Relaxed structures from a DFT study of these cases:
- bulk wurtzite Al0.67Sc0.33N; ordered alloy with zigzag chains of the rarer cation, stress-free
- bulk rock-salt HfN; stress-free
- a shorted capacitor of wurtzite Al0.67Sc0.33N (0001) between N-ended HfN(111) electrodes; 8 cation planes thick, ordered alloy with zigzag chains of the rarer cation, rock-salt HfN strained to fit the film, abrupt single-domain model

They can include metastable forms, forms that only their symmetry keeps from distorting, and reference structures, such as a clean host or a free molecule. Many lattices were held, and may come from another functional. Learned potentials proposed many of the starting structures, and made any amorphous part.

An electrode's bulk crystal (HfN), relaxed in r2SCAN+rVV10 with the lattice free:
{"group": "Fm-3m", "cell": {"a": 4.513}, "sites": [["Hf", "4b", 0, 0, 0.5], ["N", "4a", 0, 0, 0]]}

A periodic stack of film and electrode (16 Al, 15 Hf, 42 N and 8 Sc atoms), relaxed in r2SCAN+rVV10 with its third lattice vector free:
81
Lattice="5.6364 0 0 -2.8182 4.9051 0 -2.6992 1.6571 34.9578" pbc="T T T"
N 2.912 1.851 1.802
N 0.094 3.069 1.803
N 2.607 4.912 2.017
Sc -0.887 4.912 2.196
Al -0.978 1.691 2.432
Al 1.84 3.229 2.433
N -1.05 1.794 4.306
N 1.768 3.129 4.306
N -0.812 4.915 4.473
Sc -2.891 4.914 4.757
Al 2.807 1.682 4.879
Al -0.012 3.242 4.878
N 2.885 1.791 6.765
N 0.067 3.134 6.765
N -2.983 4.915 6.957
Sc -0.897 4.915 7.235
Al -0.972 1.689 7.339
Al 1.845 3.236 7.34
N -1.049 1.791 9.228
N 1.769 3.136 9.228
N -0.82 4.916 9.428
Sc -2.906 4.916 9.709
Al 2.808 1.692 9.803
Al -0.01 3.236 9.803
N 2.884 1.793 11.687
N 0.066 3.136 11.687
N -2.982 4.917 11.926
Sc -0.882 4.917 12.182
Al -0.98 1.706 12.276
Al 1.838 3.223 12.276
N -1.068 1.817 14.157
N 1.75 3.112 14.157
N -0.806 4.917 14.4
Sc -2.928 4.917 14.569
Al 2.809 1.704 14.769
Al -0.01 3.225 14.771
N 2.88 1.813 16.667
N 0.062 3.116 16.672
N -3.027 4.917 16.701
Sc -0.955 4.918 17.024
Al -0.971 1.651 17.213
Al 1.85 3.276 17.213
N -0.982 1.658 19.129
N 1.843 3.264 19.128
N -0.96 4.916 19.153
Hf -2.859 4.916 20.003
Hf 2.778 1.642 20.115
Hf -0.038 3.281 20.084
N 0.925 4.902 21.449
N 0.901 1.64 21.453
N -1.92 3.292 21.459
Hf -0.932 1.604 22.797
Hf 1.852 3.326 22.787
Hf -1.013 4.903 22.793
N 2.78 1.645 24.034
N -0.029 3.283 24.037
N -2.852 4.902 24.043
Hf 0.864 1.614 25.27
Hf -1.919 3.318 25.273
Hf 0.949 4.9 25.274
N -0.974 1.641 26.538
N 1.847 3.293 26.605
N -0.982 4.896 26.603
Hf 2.738 1.635 27.969
Hf 0.008 3.323 28.036
Hf -2.808 4.848 28.085
N 0.827 1.641 28.919
N -1.857 3.155 28.948
N 0.951 5.015 28.939
Hf -1.02 1.666 30.645
N -0.05 3.23 31.498
N -2.865 4.986 31.475
N 2.922 1.659 31.805
Hf 1.843 3.332 32.132
Hf -0.978 4.893 32.132
N 1.824 3.455 34.193
N -0.995 4.778 34.193
N -0.763 1.664 34.834
Sc 2.856 1.663 34.816
Al 0.05 3.329 34.896
Al -2.768 4.903 34.896
